Trigonal Ca6P3Br2Cl from first principles

Ca6P3Br2Cl was modelled from Ca2AsCl (P3m1; itself a randomly generated crystal) by replacing 66.7% of the Cl by Br in an ordered pattern, then replacing As by P.

The geometry is from r2SCAN (VASP, 450 eV cutoff) under symmetry constraints. Single-point runs followed with the hybrid PBE0@PBE (GPAW). Values from PBEsol (GPAW) and the machine-learned potential PET-OMAD-S follow a separate relaxation.

Computing times, on virtual CPUs of a shared server
Method | k-points | One run
r2SCAN (VASP) | 3×4×4 | not given
r2SCAN (GPAW) | 3×4×4 | 18 min on 8 CPUs
PBEsol (GPAW) | 3×4×4 | 3.1 min on 2 CPUs
LAK (VASP) | 3×4×4 | not given
PBE0@PBE (GPAW) | 2×2×2 | 77 s on 4 CPUs
PET-OMAD-S | n/a | under 1 s on 1 CPU
One run is the wall time to compute the 12-atom cell from scratch, at fixed geometry with those k-points, plus any analysis of its bands, orbitals and charges, which differs between methods.

The formation energy's elemental references include the Br2 molecule and orthorhombic P.

The crystal is trigonal, P31m (No. 157), with a = 7.431 Å, c = 7.472 Å. Its sites are Br 2b (1/3, 2/3, 0.011); Cl 1a (0, 0, 0.017); Ca 2b (1/3, 2/3, 0.624), 1a (0, 0, 0.638), 3c (0, 0.6726, 0.251); P 3c (0, 0.3318, 0.456).

Property | r2SCAN | PBE0@PBE | PBEsol | PET-OMAD-S
Band gap (eV) | 2.32 | 3.46 | 1.89 | n/a
Formation energy (eV/atom) | −1.819 | n/a | −1.613 | −1.617
Volume per atom (Å³) | 29.78 | n/a | 28.86 | 28.67
Harmonic-mean electron mass (m_e) | 0.780 | n/a | 0.756 | n/a

In r2SCAN the gap is indirect; the valence edge is mainly P p; the conduction edge is mainly Ca d.

At 0 K, PET-OMAD-S finds almost no stiffness against one strain.